Relaxed structures from a DFT study of Si substituting for Al at the coincidence interface of RuAl(110) with Ti-terminated TiN(111)

They can include metastable forms and reference structures, such as a clean host or a free molecule. Learned potentials proposed many of the starting structures, and made any amorphous part.

A periodic cell (Al77N63Ru78SiTi84), relaxed in r2SCAN with the first 68 atoms held:
303
Lattice="-2.9827 8.4365 0 -17.8964 -4.2182 0 0.049 0.2962 22.4024" pbc="T T T"
N -12.57 -0.913 18.349
N -15.535 -0.338 18.343
N -14.607 4.693 18.337
N -14.542 -3.151 18.364
N -17.485 -2.55 18.403
N -9.612 -1.518 18.416
N -18.515 0.248 18.357
N -7.617 0.705 18.439
N -10.617 1.309 18.4
N -13.598 1.882 18.378
N -16.556 2.457 18.387
N -19.497 3.048 18.406
N -8.658 3.514 18.415
N -11.647 4.104 18.364
N -3.623 5.074 18.389
N -6.622 5.694 18.447
N -4.571 7.875 18.431
N -4.587 0.071 18.464
N -2.596 2.283 18.455
N -5.631 2.909 18.454
N -9.627 6.313 18.472
Ti -12.896 -2.577 19.523
Ti -15.791 -1.997 19.533
Ti -11.995 2.434 19.497
Ti -0.883 2.808 19.515
Ti -14.958 3.036 19.514
Ti -12.997 5.222 19.54
Ti -4.922 6.165 19.546
Ti -7.98 -0.923 19.558
Ti -10.929 -0.317 19.562
Ti -13.887 0.222 19.587
Ti -2.849 0.608 19.623
Ti -16.855 0.752 19.596
Ti -5.904 1.201 19.615
Ti -8.972 1.828 19.593
Ti -3.946 3.429 19.582
Ti -17.883 3.623 19.553
Ti -7.011 4.033 19.61
Ti -10.038 4.619 19.611
Ti -1.94 5.539 19.564
Ti -7.95 6.827 19.589
Ti -2.895 8.449 19.572
Ru -15.34 4.634 21.64
Ru -18.453 4.808 21.649
Ru -12.335 0.42 21.672
Ru -9.36 0.365 21.673
Ru -15.378 0.53 21.69
Ru -18.414 0.641 21.697
Ru -0.652 0.641 21.748
Ru -12.19 4.625 21.726
Ru -3.452 4.836 21.716
Ru -6.486 0.363 21.788
Ru -9.165 4.659 21.817
Ru -6.302 4.822 21.774
Al -10.859 -1.746 21.929
Al -13.932 -1.593 21.899
Al -17.003 -1.483 21.92
Ru -3.638 0.549 21.852
Al -13.752 2.548 21.922
Al -10.732 2.527 21.921
Al -16.845 2.63 21.941
Al -7.798 2.546 21.99
Al -4.996 2.647 22.024
Al -2.088 2.718 21.974
Al -19.919 2.755 21.967
Al -10.791 6.669 22.092
Al -4.99 6.977 22.1
Al -7.888 6.814 22.215
Al -16.956 -3.953 1.534
Ru -15.448 -1.881 1.534
Ru -12.425 -1.936 1.526
Al -16.938 0.245 1.507
Al -13.91 0.186 1.492
Al -10.908 0.156 1.511
Ru -15.4 2.307 1.542
Al -16.919 4.434 1.488
Al -13.89 4.379 1.505
Al -2.034 4.482 1.544
Ru -9.43 -1.963 1.602
Ru -18.446 -1.843 1.588
Al -7.958 0.173 1.603
Al -2.048 0.267 1.625
Ru -12.386 2.271 1.555
Ru -9.416 2.277 1.599
Ru -6.464 2.31 1.645
Ru -18.427 2.36 1.561
Ru -3.512 2.354 1.634
Al -10.886 4.364 1.6
Al -4.969 4.451 1.625
Ru -3.51 6.598 1.639
Al -5.019 0.217 1.68
Al -7.904 4.404 1.665
Ru -9.442 6.492 1.735
Ru -6.462 6.565 1.741
Al -13.927 -1.906 3.645
Ru -18.424 0.221 3.647
Ru -15.426 0.206 3.606
Ru -12.422 0.193 3.616
Ru -18.407 4.436 3.634
Ru -15.417 4.416 3.619
Al -16.923 -1.894 3.68
Al -10.94 -1.916 3.682
Ru -9.443 0.192 3.679
Ru -0.513 0.228 3.695
Al -19.897 2.333 3.724
Al -16.921 2.319 3.66
Al -13.92 2.305 3.658
Al -10.928 2.304 3.704
Al -2.014 2.327 3.744
Ru -12.433 4.404 3.666
Ru -9.444 4.412 3.735
Ru -3.49 4.442 3.713
Ru -6.482 0.201 3.752
Ru -3.497 0.22 3.756
Al -7.956 2.311 3.763
Al -4.982 2.322 3.779
Ru -6.458 4.429 3.755
Al -10.957 6.521 3.78
Al -7.959 6.535 3.837
Al -4.968 6.547 3.812
Al -16.925 0.191 5.705
Al -13.934 0.206 5.675
Al -10.932 0.222 5.737
Al -16.909 4.417 5.735
Ru -18.397 -1.926 5.822
Ru -15.414 -1.918 5.761
Ru -12.43 -1.895 5.766
Ru -9.466 -1.882 5.836
Al -7.971 0.223 5.85
Al -1.987 0.195 5.836
Ru -18.403 2.295 5.806
Ru -15.436 2.311 5.76
Ru -12.449 2.332 5.778
Ru -9.465 2.334 5.845
Al -19.88 4.41 5.774
Al -13.936 4.432 5.75
Al -10.963 4.44 5.808
Al -1.999 4.404 5.798
Al -4.988 0.208 5.876
Ru -6.474 2.319 5.893
Ru -3.489 2.301 5.885
Al -7.975 4.434 5.857
Al -4.975 4.418 5.859
Ru -6.468 6.532 5.91
Ru -3.47 6.516 5.871
Ru -9.468 6.552 5.899
Al -13.89 -1.915 7.835
Ru -15.431 0.173 7.775
Ru -12.449 0.25 7.775
Al -13.99 2.336 7.846
Al -16.863 -1.967 7.893
Al -10.947 -1.862 7.908
Ru -18.381 0.14 7.878
Ru -0.466 0.141 7.929
Al -16.921 2.288 7.892
Al -11.006 2.375 7.909
Ru -18.379 4.384 7.881
Ru -15.425 4.432 7.868
Ru -12.475 4.466 7.914
Ru -6.507 0.24 8.043
Ru -3.464 0.182 7.979
Ru -9.46 0.269 7.964
Al -19.861 2.251 7.973
Al -4.984 2.299 8.031
Al -1.955 2.255 7.982
Al -8.007 2.37 7.977
Ru -6.499 4.428 7.979
Ru -3.473 4.372 7.963
Ru -9.507 4.468 7.964
Al -4.958 6.489 8.01
Al -10.982 6.569 7.976
Al -7.984 6.554 8.021
Al -13.952 0.222 9.698
Al -16.85 0.054 9.822
Al -11.094 0.377 9.831
Si -8.007 0.328 9.945
Al -19.755 4.312 9.941
Al -16.84 4.387 9.891
Al -14.035 4.504 9.922
Al -1.857 0.077 9.998
Al -4.887 0.192 10.03
Al -1.918 4.283 9.95
Al -5.028 4.378 9.984
Al -11.107 4.524 9.999
Al -8.097 4.482 10.006
Ru -15.215 -1.952 10.064
Ru -12.364 -1.77 10.124
Ru -15.536 2.213 10.144
Ru -12.68 2.392 10.092
Ru -18.211 -2.047 10.171
Ru -9.472 -1.693 10.224
Ru -18.386 2.2 10.199
Ru -9.639 2.377 10.169
Ru -3.433 6.381 10.22
Ru -6.467 6.496 10.225
Ru -9.514 6.653 10.23
Ru -3.394 2.241 10.268
Ru -6.577 2.323 10.256
Ti -12.955 -2.584 12.3
Ti -16.005 -1.988 12.293
Ti -7.921 -1.051 12.321
Ti -13.886 0.231 12.323
Ti -8.821 1.827 12.349
Ti -11.796 2.437 12.297
Ti -1.04 2.827 12.345
Ti -14.825 3.024 12.302
Ti -17.895 3.629 12.334
Ti -12.865 5.23 12.322
Ti -2 5.737 12.348
Ti -4.981 6.3 12.319
Ti -7.947 6.832 12.326
Ti -10.879 -0.457 12.359
Ti -3.058 0.616 12.385
Ti -16.914 0.895 12.369
Ti -5.943 1.203 12.391
Ti -3.946 3.438 12.367
Ti -6.877 4.027 12.414
Ti -9.842 4.622 12.418
Ti -3.06 8.466 12.401
N -12.209 0.745 13.44
N -16.26 -3.662 13.461
N -11.236 -2.085 13.473
N -14.268 -1.449 13.451
N -17.264 -0.817 13.485
N -9.239 0.139 13.484
N -1.368 1.17 13.514
N -15.213 1.364 13.468
N -18.214 1.983 13.527
N -10.184 2.949 13.537
N -13.176 3.543 13.492
N -2.334 4.01 13.511
N -16.206 4.147 13.459
N -5.278 4.599 13.532
N -8.237 5.175 13.536
N -11.217 5.753 13.501
N -6.282 -0.464 13.555
N -4.305 1.773 13.553
N -7.225 2.364 13.574
N -3.322 6.808 13.559
N -6.301 7.394 13.572
Ti -14.587 -3.133 14.644
Ti -17.562 -2.519 14.687
Ti -9.567 -1.545 14.694
Ti -12.57 -0.93 14.673
Ti -15.571 -0.32 14.668
Ti -18.566 0.304 14.703
Ti -7.61 0.68 14.734
Ti -10.565 1.279 14.684
Ti -13.537 1.865 14.653
Ti -2.642 2.297 14.724
Ti -16.531 2.494 14.677
Ti -19.524 3.116 14.708
Ti -11.563 4.097 14.719
Ti -14.565 4.702 14.671
Ti -3.64 5.134 14.717
Ti -6.615 5.711 14.727
Ti -9.579 6.3 14.724
Ti -4.631 7.931 14.749
Ti -4.64 0.086 14.77
Ti -5.604 2.895 14.761
Ti -8.571 3.498 14.761
N -12.905 -2.605 15.907
N -15.882 -2.003 15.922
N -10.918 -0.39 15.93
N -13.9 0.208 15.908
N -16.879 0.808 15.927
N -11.909 2.415 15.93
N -14.892 3.014 15.914
N -17.873 3.626 15.932
N -12.907 5.237 15.933
N -7.932 -0.989 15.974
N -2.971 0.624 15.994
N -5.949 1.225 16.006
N -8.927 1.82 15.974
N -0.975 2.824 15.956
N -3.962 3.431 15.984
N -6.943 4.042 15.999
N -9.924 4.643 15.977
N -1.969 5.638 15.958
N -4.957 6.25 15.989
N -7.935 6.85 16.003
N -2.964 8.452 15.96
Ti -14.212 -1.465 17.144
Ti -13.264 3.558 17.147
Ti -11.239 -2.056 17.169
Ti -17.205 -0.875 17.168
Ti -6.282 -0.45 17.239
Ti -9.281 0.164 17.211
Ti -12.259 0.76 17.181
Ti -1.29 1.14 17.229
Ti -15.221 1.346 17.189
Ti -18.196 1.922 17.198
Ti -7.271 2.355 17.24
Ti -10.272 2.962 17.187
Ti -2.312 3.942 17.208
Ti -16.23 4.163 17.155
Ti -5.304 4.565 17.238
Ti -19.193 4.759 17.193
Ti -11.268 5.781 17.222
Ti -3.269 6.755 17.214
Ti -6.265 7.378 17.247
Ti -4.267 1.754 17.272
Ti -8.296 5.194 17.257

A periodic cell (Al77N63Ru78SiTi84), relaxed in r2SCAN with the first 68 atoms held:
303
Lattice="-2.9827 8.4365 0 -17.8964 -4.2182 0 0.049 0.2962 22.4024" pbc="T T T"
N -12.57 -0.913 18.349
N -15.535 -0.338 18.343
N -14.607 4.693 18.337
N -14.542 -3.151 18.364
N -17.485 -2.55 18.403
N -9.612 -1.518 18.416
N -18.515 0.248 18.357
N -7.617 0.705 18.439
N -10.617 1.309 18.4
N -13.598 1.882 18.378
N -16.556 2.457 18.387
N -19.497 3.048 18.406
N -8.658 3.514 18.415
N -11.647 4.104 18.364
N -3.623 5.074 18.389
N -6.622 5.694 18.447
N -4.571 7.875 18.431
N -4.587 0.071 18.464
N -2.596 2.283 18.455
N -5.631 2.909 18.454
N -9.627 6.313 18.472
Ti -12.896 -2.577 19.523
Ti -15.791 -1.997 19.533
Ti -11.995 2.434 19.497
Ti -0.883 2.808 19.515
Ti -14.958 3.036 19.514
Ti -12.997 5.222 19.54
Ti -4.922 6.165 19.546
Ti -7.98 -0.923 19.558
Ti -10.929 -0.317 19.562
Ti -13.887 0.222 19.587
Ti -2.849 0.608 19.623
Ti -16.855 0.752 19.596
Ti -5.904 1.201 19.615
Ti -8.972 1.828 19.593
Ti -3.946 3.429 19.582
Ti -17.883 3.623 19.553
Ti -7.011 4.033 19.61
Ti -10.038 4.619 19.611
Ti -1.94 5.539 19.564
Ti -7.95 6.827 19.589
Ti -2.895 8.449 19.572
Ru -15.34 4.634 21.64
Ru -18.453 4.808 21.649
Ru -12.335 0.42 21.672
Ru -9.36 0.365 21.673
Ru -15.378 0.53 21.69
Ru -18.414 0.641 21.697
Ru -0.652 0.641 21.748
Ru -12.19 4.625 21.726
Ru -3.452 4.836 21.716
Ru -6.486 0.363 21.788
Ru -9.165 4.659 21.817
Ru -6.302 4.822 21.774
Al -10.859 -1.746 21.929
Al -13.932 -1.593 21.899
Al -17.003 -1.483 21.92
Ru -3.638 0.549 21.852
Al -13.752 2.548 21.922
Al -10.732 2.527 21.921
Al -16.845 2.63 21.941
Al -7.798 2.546 21.99
Al -4.996 2.647 22.024
Al -2.088 2.718 21.974
Al -19.919 2.755 21.967
Al -10.791 6.669 22.092
Al -4.99 6.977 22.1
Al -7.888 6.814 22.215
Al -16.955 -3.953 1.532
Ru -15.447 -1.881 1.535
Ru -12.425 -1.937 1.528
Al -16.936 0.246 1.507
Al -13.91 0.186 1.493
Al -10.908 0.155 1.508
Ru -15.399 2.307 1.542
Al -16.917 4.434 1.49
Al -13.889 4.378 1.504
Al -2.03 4.483 1.546
Ru -9.43 -1.964 1.604
Ru -18.443 -1.842 1.589
Al -7.958 0.173 1.603
Al -2.044 0.268 1.625
Ru -12.385 2.27 1.556
Ru -9.415 2.278 1.6
Ru -6.463 2.31 1.646
Ru -18.425 2.362 1.561
Ru -3.51 2.354 1.633
Al -10.887 4.364 1.6
Al -4.967 4.452 1.623
Ru -3.509 6.598 1.639
Al -5.016 0.218 1.677
Al -7.903 4.404 1.664
Ru -9.441 6.492 1.735
Ru -6.46 6.566 1.74
Ru -18.416 0.222 3.649
Ru -15.425 0.204 3.608
Ru -12.419 0.189 3.615
Ru -18.407 4.438 3.632
Ru -15.411 4.418 3.621
Al -16.915 -1.893 3.685
Al -13.924 -1.907 3.651
Al -10.942 -1.917 3.69
Ru -9.446 0.191 3.676
Ru -6.476 0.202 3.747
Ru -0.508 0.229 3.695
Al -19.893 2.333 3.724
Al -16.916 2.32 3.662
Al -13.918 2.305 3.659
Al -10.927 2.303 3.707
Al -2.009 2.33 3.741
Ru -12.433 4.403 3.668
Ru -9.442 4.411 3.734
Ru -3.487 4.444 3.71
Ru -3.493 0.222 3.754
Al -7.954 2.311 3.762
Al -4.98 2.324 3.78
Ru -6.456 4.431 3.753
Al -10.956 6.521 3.78
Al -7.957 6.536 3.838
Al -4.964 6.549 3.81
Al -16.912 0.189 5.713
Al -13.931 0.228 5.656
Al -10.94 0.217 5.736
Al -16.907 4.394 5.711
Ru -18.389 -1.923 5.817
Ru -15.382 -1.922 5.792
Ru -12.457 -1.898 5.804
Ru -9.466 -1.887 5.835
Al -7.967 0.221 5.827
Al -1.981 0.199 5.836
Ru -18.399 2.298 5.81
Ru -15.43 2.311 5.771
Ru -12.446 2.329 5.784
Ru -9.458 2.338 5.846
Al -19.87 4.415 5.777
Al -13.94 4.433 5.757
Al -10.963 4.439 5.806
Al -1.99 4.406 5.793
Al -4.98 0.212 5.869
Ru -6.472 2.326 5.893
Ru -3.481 2.306 5.881
Al -7.97 4.437 5.855
Al -4.968 4.422 5.854
Ru -9.468 6.549 5.898
Ru -6.464 6.536 5.907
Ru -3.464 6.52 5.869
Si -13.889 -1.908 7.805
Ru -15.397 0.126 7.78
Ru -12.473 0.205 7.775
Al -16.889 -1.963 7.891
Al -10.916 -1.866 7.913
Ru -0.455 0.145 7.928
Ru -18.37 0.151 7.878
Ru -9.476 0.272 7.905
Al -16.911 2.295 7.889
Al -13.992 2.337 7.851
Al -11.01 2.367 7.91
Ru -18.345 4.436 7.88
Ru -15.45 4.485 7.872
Ru -12.476 4.458 7.912
Ru -6.481 0.243 7.986
Ru -3.455 0.188 7.981
Al -19.846 2.269 7.969
Al -4.968 2.311 8.025
Al -1.947 2.262 7.979
Al -7.998 2.365 8.007
Ru -6.489 4.436 7.971
Ru -3.457 4.385 7.953
Ru -9.506 4.468 7.957
Al -4.951 6.498 8.006
Al -10.979 6.585 8
Al -7.98 6.556 8.021
Al -13.946 0.231 9.715
Al -16.839 0.056 9.819
Al -11.055 0.356 9.808
Al -19.741 4.323 9.937
Al -1.915 4.287 9.948
Al -16.837 4.371 9.914
Al -14.036 4.489 9.919
Ru -15.201 -1.953 10.014
Al -1.851 0.087 9.996
Al -4.923 0.199 10.017
Al -7.999 0.351 9.983
Al -4.993 4.413 9.972
Al -11.106 4.509 9.992
Al -8.091 4.489 9.992
Ru -12.391 -1.778 10.069
Ru -15.527 2.213 10.13
Ru -12.667 2.374 10.091
Ru -18.202 -2.039 10.169
Ru -9.497 -1.761 10.242
Ru -18.378 2.204 10.191
Ru -9.655 2.404 10.183
Ru -3.42 6.4 10.216
Ru -6.462 6.511 10.225
Ru -9.506 6.62 10.243
Ru -3.384 2.237 10.266
Ru -6.5 2.408 10.274
Ti -12.949 -2.582 12.287
Ti -16.006 -1.987 12.278
Ti -13.888 0.234 12.327
Ti -11.797 2.437 12.302
Ti -1.043 2.827 12.345
Ti -14.826 3.023 12.302
Ti -17.896 3.63 12.337
Ti -12.863 5.227 12.318
Ti -2.002 5.737 12.349
Ti -4.982 6.303 12.318
Ti -7.949 6.832 12.329
Ti -7.921 -1.065 12.353
Ti -10.868 -0.453 12.35
Ti -3.062 0.616 12.381
Ti -16.919 0.895 12.366
Ti -5.955 1.197 12.392
Ti -8.837 1.835 12.372
Ti -3.952 3.432 12.362
Ti -6.878 4.02 12.401
Ti -9.842 4.622 12.416
Ti -3.059 8.467 12.398
N -14.268 -1.451 13.441
N -12.209 0.743 13.439
N -16.26 -3.659 13.455
N -11.237 -2.085 13.466
N -17.265 -0.817 13.48
N -9.241 0.138 13.495
N -1.369 1.17 13.512
N -15.216 1.364 13.466
N -18.215 1.982 13.525
N -10.189 2.952 13.548
N -13.179 3.541 13.495
N -2.339 4.009 13.508
N -16.206 4.15 13.455
N -5.28 4.598 13.527
N -8.238 5.173 13.537
N -11.219 5.746 13.513
N -6.283 -0.469 13.565
N -4.31 1.77 13.551
N -7.228 2.363 13.578
N -3.322 6.808 13.557
N -6.302 7.393 13.572
Ti -14.586 -3.131 14.638
Ti -17.56 -2.519 14.683
Ti -9.575 -1.544 14.697
Ti -12.573 -0.931 14.668
Ti -15.573 -0.321 14.664
Ti -18.567 0.302 14.701
Ti -7.613 0.676 14.743
Ti -10.569 1.275 14.688
Ti -13.541 1.863 14.656
Ti -2.643 2.298 14.722
Ti -16.533 2.493 14.676
Ti -19.525 3.117 14.706
Ti -11.566 4.093 14.723
Ti -14.568 4.702 14.669
Ti -3.639 5.134 14.716
Ti -6.615 5.71 14.725
Ti -9.576 6.296 14.732
Ti -4.631 7.932 14.747
Ti -4.641 0.085 14.77
Ti -5.605 2.894 14.76
Ti -8.571 3.499 14.765
N -12.906 -2.605 15.904
N -15.883 -2.003 15.919
N -10.922 -0.391 15.932
N -13.902 0.206 15.907
N -16.879 0.808 15.925
N -11.912 2.414 15.932
N -14.894 3.015 15.913
N -17.873 3.627 15.93
N -12.909 5.236 15.934
N -7.934 -0.99 15.979
N -2.971 0.624 15.993
N -5.948 1.225 16.007
N -8.928 1.82 15.977
N -0.976 2.823 15.954
N -3.963 3.431 15.983
N -6.943 4.042 15.999
N -9.926 4.641 15.98
N -1.97 5.638 15.956
N -4.957 6.249 15.988
N -7.935 6.849 16.005
N -2.964 8.453 15.959
Ti -14.213 -1.465 17.143
Ti -13.266 3.558 17.148
Ti -11.241 -2.057 17.169
Ti -17.206 -0.875 17.167
Ti -6.282 -0.45 17.241
Ti -9.281 0.164 17.213
Ti -12.26 0.759 17.182
Ti -1.29 1.14 17.228
Ti -15.222 1.345 17.189
Ti -18.197 1.922 17.198
Ti -7.271 2.356 17.241
Ti -10.272 2.962 17.19
Ti -2.313 3.941 17.208
Ti -16.231 4.163 17.154
Ti -5.304 4.565 17.237
Ti -19.193 4.759 17.192
Ti -11.269 5.781 17.223
Ti -3.269 6.755 17.213
Ti -6.265 7.378 17.246
Ti -4.267 1.754 17.272
Ti -8.296 5.193 17.258

A slab (Al77N63Ru78SiTi84, net moment 15.4 μB), relaxed in r2SCAN with the first 68 atoms held:
303
Lattice="-2.9827 8.4365 0 -17.8964 -4.2182 0 0 0 33.09" pbc="T T F"
N -14.542 -3.151 12.512
N -12.57 -0.913 12.497
N -15.535 -0.338 12.491
N -18.515 0.248 12.505
N -10.617 1.309 12.548
N -13.598 1.882 12.526
N -16.556 2.457 12.535
N -11.647 4.104 12.512
N -14.607 4.693 12.485
N -3.623 5.074 12.537
N -17.485 -2.55 12.551
N -9.612 -1.518 12.564
N -4.587 0.071 12.612
N -7.617 0.705 12.587
N -2.596 2.283 12.603
N -5.631 2.909 12.602
N -19.497 3.048 12.554
N -8.658 3.514 12.564
N -6.622 5.694 12.595
N -9.627 6.313 12.62
N -4.571 7.875 12.579
Ti -11.995 2.434 13.645
Ti -12.896 -2.577 13.671
Ti -15.791 -1.997 13.681
Ti -18.78 -1.41 13.663
Ti -7.98 -0.923 13.706
Ti -10.929 -0.317 13.71
Ti -13.887 0.222 13.735
Ti -16.855 0.752 13.744
Ti -19.837 1.321 13.712
Ti -8.972 1.828 13.741
Ti -14.958 3.036 13.662
Ti -3.946 3.429 13.73
Ti -17.883 3.623 13.701
Ti -20.792 4.231 13.72
Ti -12.997 5.222 13.688
Ti -4.922 6.165 13.694
Ti -7.95 6.827 13.738
Ti -2.849 0.608 13.771
Ti -5.904 1.201 13.764
Ti -7.011 4.033 13.758
Ti -10.038 4.619 13.76
Ru -15.47 -3.628 15.797
Ru -12.335 0.42 15.821
Ru -9.36 0.365 15.821
Ru -15.378 0.53 15.838
Ru -18.414 0.641 15.845
Ru -15.34 4.634 15.788
Ru -6.486 0.363 15.936
Ru -0.652 0.641 15.897
Ru -12.19 4.625 15.875
Ru -6.302 4.822 15.922
Ru -3.452 4.836 15.864
Al -13.932 -1.593 16.047
Ru -3.638 0.549 16
Ru -9.165 4.659 15.965
Al -10.859 -1.746 16.077
Al -17.003 -1.483 16.068
Al -13.752 2.548 16.07
Al -10.732 2.527 16.069
Al -7.798 2.546 16.138
Al -16.845 2.63 16.089
Al -2.088 2.718 16.123
Al -19.919 2.755 16.115
Al -7.808 -1.767 16.24
Al -4.996 2.647 16.172
Al -4.99 6.977 16.248
Al -7.888 6.814 16.363
Ti -17.89 -4.203 6.531
Ti -12.9 -2.586 6.501
Ti -15.892 -1.992 6.508
Ti -18.882 -1.392 6.532
Ti -7.923 -0.965 6.541
Ti -10.908 -0.364 6.516
Ti -13.898 0.226 6.502
Ti -16.889 0.819 6.509
Ti -19.877 1.419 6.529
Ti -8.919 1.845 6.539
Ti -11.901 2.445 6.517
Ti -14.89 3.04 6.505
Ti -17.882 3.633 6.511
Ti -9.914 4.658 6.541
Ti -12.895 5.257 6.517
Ti -2.974 0.623 6.551
Ti -5.944 1.236 6.555
Ti -3.969 3.437 6.552
Ti -6.941 4.049 6.556
Ti -4.96 6.248 6.55
Ti -7.932 6.863 6.556
N -16.224 -3.674 7.629
N -11.242 -2.048 7.624
N -14.23 -1.455 7.617
N -17.218 -0.861 7.631
N -9.254 0.165 7.649
N -12.239 0.762 7.623
N -15.228 1.354 7.616
N -18.214 1.952 7.63
N -10.25 2.979 7.648
N -13.235 3.575 7.622
N -16.222 4.166 7.616
N -11.243 5.792 7.648
N -6.275 -0.438 7.675
N -1.311 1.149 7.657
N -4.291 1.76 7.677
N -7.271 2.373 7.673
N -2.307 3.96 7.654
N -5.289 4.572 7.675
N -8.266 5.185 7.673
N -3.3 6.775 7.656
N -6.281 7.387 7.678
Ti -14.565 -3.139 8.823
Ti -17.542 -2.546 8.846
Ti -9.59 -1.515 8.846
Ti -12.573 -0.921 8.824
Ti -15.559 -0.326 8.828
Ti -18.543 0.272 8.846
Ti -10.586 1.294 8.848
Ti -13.571 1.888 8.825
Ti -16.552 2.481 8.829
Ti -19.532 3.083 8.848
Ti -14.569 4.705 8.827
Ti -4.623 0.086 8.899
Ti -7.605 0.695 8.878
Ti -2.628 2.278 8.875
Ti -5.613 2.891 8.89
Ti -8.599 3.507 8.881
Ti -11.586 4.111 8.851
Ti -3.628 5.094 8.871
Ti -6.613 5.707 8.886
Ti -9.594 6.317 8.874
Ti -4.621 7.908 8.876
N -12.906 -2.599 10.072
N -15.878 -2.01 10.081
N -18.864 -1.41 10.103
N -7.937 -0.978 10.125
N -10.921 -0.377 10.089
N -13.901 0.212 10.072
N -2.961 0.61 10.137
N -16.877 0.803 10.079
N -5.95 1.226 10.148
N -19.859 1.403 10.101
N -8.936 1.835 10.119
N -11.922 2.431 10.083
N -14.906 3.019 10.069
N -3.962 3.416 10.127
N -17.876 3.614 10.081
N -6.954 4.036 10.138
N -20.851 4.217 10.106
N -9.935 4.65 10.119
N -12.913 5.249 10.086
N -4.95 6.236 10.129
N -7.938 6.85 10.146
Ti -16.206 -3.686 11.35
Ti -11.242 -2.051 11.326
Ti -14.215 -1.462 11.313
Ti -17.205 -0.879 11.325
Ti -12.261 0.762 11.334
Ti -15.223 1.345 11.343
Ti -10.279 2.971 11.347
Ti -13.266 3.564 11.31
Ti -16.226 4.158 11.315
Ti -6.28 -0.448 11.389
Ti -9.279 0.17 11.362
Ti -1.287 1.131 11.378
Ti -4.27 1.754 11.418
Ti -18.197 1.917 11.35
Ti -7.277 2.36 11.392
Ti -2.309 3.938 11.36
Ti -5.303 4.562 11.386
Ti -8.296 5.195 11.407
Ti -11.267 5.785 11.374
Ti -3.272 6.752 11.365
Ti -6.266 7.378 11.399
Al -16.867 4.732 18.046
Al -16.899 -3.65 18.087
Ru -15.395 -1.578 18.088
Ru -12.378 -1.641 18.081
Ru -18.389 -1.537 18.135
Al -10.865 0.448 18.069
Al -16.879 0.546 18.071
Al -13.86 0.483 18.057
Ru -15.347 2.604 18.097
Ru -12.338 2.562 18.107
Ru -9.368 2.567 18.145
Ru -18.372 2.663 18.113
Al -13.844 4.673 18.061
Al -1.975 4.785 18.097
Ru -9.386 -1.673 18.152
Al -7.916 0.464 18.152
Al -4.969 0.513 18.222
Al -1.992 0.568 18.171
Ru -6.415 2.605 18.186
Ru -3.46 2.655 18.174
Al -10.841 4.656 18.151
Al -7.854 4.699 18.209
Al -4.913 4.752 18.168
Ru -3.454 6.902 18.183
Ru -9.395 6.783 18.278
Ru -6.41 6.863 18.28
Al -16.865 -1.58 20.23
Al -13.877 -1.605 20.208
Al -10.897 -1.628 20.237
Ru -18.359 0.534 20.215
Ru -15.366 0.51 20.195
Ru -12.377 0.484 20.198
Ru -9.406 0.477 20.237
Ru -0.455 0.542 20.245
Al -16.858 2.625 20.217
Al -13.865 2.598 20.22
Ru -18.351 4.745 20.2
Ru -15.366 4.713 20.19
Ru -12.384 4.691 20.227
Al -7.932 -1.63 20.318
Ru -6.433 0.493 20.288
Ru -3.441 0.527 20.293
Al -19.837 2.645 20.266
Al -10.881 2.589 20.25
Al -7.911 2.598 20.291
Al -4.928 2.623 20.3
Al -1.952 2.641 20.274
Ru -9.393 4.698 20.282
Ru -6.404 4.725 20.293
Ru -3.43 4.75 20.258
Al -4.911 6.855 20.335
Al -7.906 6.83 20.361
Al -16.85 -3.698 22.34
Ru -15.369 -1.594 22.337
Ru -12.384 -1.609 22.342
Al -16.86 0.515 22.309
Al -13.874 0.502 22.306
Al -10.895 0.494 22.329
Ru -15.37 2.611 22.335
Ru -12.381 2.6 22.349
Al -16.856 4.729 22.317
Al -13.882 4.709 22.328
Ru -18.344 -1.59 22.367
Ru -9.418 -1.62 22.384
Al -7.924 0.494 22.371
Al -4.932 0.506 22.39
Al -1.936 0.519 22.375
Ru -18.342 2.627 22.358
Ru -9.406 2.607 22.387
Ru -6.42 2.613 22.405
Ru -3.434 2.623 22.397
Al -10.903 4.711 22.361
Al -7.908 4.72 22.39
Al -4.915 4.733 22.384
Al -1.939 4.737 22.351
Ru -9.411 6.823 22.419
Ru -6.411 6.839 22.427
Ru -3.422 6.849 22.398
Al -13.875 -1.617 24.422
Ru -18.34 0.513 24.433
Ru -15.354 0.508 24.427
Ru -12.402 0.501 24.436
Al -13.88 2.625 24.423
Ru -18.341 4.733 24.44
Ru -15.37 4.721 24.439
Al -16.846 -1.595 24.467
Al -10.908 -1.608 24.477
Al -7.927 -1.612 24.498
Ru -9.413 0.499 24.45
Ru -6.425 0.502 24.478
Ru -3.432 0.511 24.48
Ru -0.44 0.517 24.461
Al -19.824 2.624 24.481
Al -16.85 2.617 24.46
Al -10.907 2.606 24.483
Al -7.917 2.611 24.497
Al -4.925 2.616 24.501
Al -1.935 2.621 24.483
Ru -12.396 4.712 24.454
Ru -9.411 4.715 24.474
Ru -6.415 4.723 24.483
Ru -3.426 4.73 24.47
Al -7.914 6.83 24.515
Al -4.915 6.839 24.51
Si -13.882 0.505 26.385
Al -16.824 -3.678 26.54
Ru -15.316 -1.519 26.544
Al -16.893 0.507 26.524
Al -10.863 0.504 26.537
Ru -15.329 2.538 26.543
Al -16.839 4.729 26.525
Al -13.903 4.721 26.53
Al -1.927 4.731 26.541
Ru -18.341 -1.602 26.566
Ru -9.419 -1.621 26.576
Ru -12.431 -1.527 26.55
Al -7.924 0.5 26.551
Al -4.935 0.497 26.563
Al -1.933 0.503 26.555
Ru -12.444 2.528 26.552
Ru -18.333 2.632 26.562
Ru -9.41 2.615 26.579
Ru -6.419 2.616 26.588
Ru -3.426 2.615 26.581
Al -10.928 4.689 26.551
Al -7.914 4.726 26.561
Al -4.91 4.733 26.562
Ru -9.424 6.818 26.589
Ru -6.414 6.834 26.596
Ru -3.407 6.85 26.581
